Relaxed crystal structures

Na2BeF4 (Fddd), relaxed in PBE:
{"group": "Fddd", "origin": 2, "cell": {"a": 6.005, "b": 9.708, "c": 12.103}, "sites": [["Na", "16f", 0.125, 0.4375, 0.125], ["Be", "8a", 0.125, 0.125, 0.125], ["F", "32h", 0.028, 0.2767, 0.4447]]}

NaPF6 (R-3), relaxed in PBE:
{"group": "R-3", "cell": {"a": 5.424, "c": 13.776}, "sites": [["P", "3a", 0, 0, 0], ["Na", "3b", 0, 0, 0.5], ["F", "18f", 0.2165, 0.2679, 0.0685]]}

NaB2F7 (P21), no spin, relaxed in PBE:
{"group": "P2_1", "cell": {"a": 4.911, "b": 10.828, "c": 5.492, "beta": 96.06}, "sites": [["Na", "2a", 0.9009, 0.349, 0.8551], ["B", "2a", 0.3474, 0.4302, 0.4192], ["B", "2a", 0.5878, 0.6158, 0.1338], ["F", "2a", 0.1753, 0.4533, 0.596], ["F", "2a", 0.6561, 0.516, 0.9971], ["F", "2a", 0.2131, 0.3878, 0.2021], ["F", "2a", 0.812, 0.6825, 0.2321], ["F", "2a", 0.575, 0.3615, 0.5014], ["F", "2a", 0.3814, 0.688, 0.0198], ["F", "2a", 0.4629, 0.5618, 0.364]]}

NaB2F7 (C2/c), no spin, relaxed in PBE:
{"group": "C2/c", "cell": {"a": 7.031, "b": 8.646, "c": 9.646, "beta": 101.23}, "sites": [["Na", "4a", 0, 0, 0], ["B", "8f", 0.1821, 0.6491, 0.2071], ["F", "4e", 0, 0.5704, 0.25], ["F", "8f", 0.3129, 0.6658, 0.3328], ["F", "8f", 0.1183, 0.7873, 0.1434], ["F", "8f", 0.2405, 0.5444, 0.1163]]}
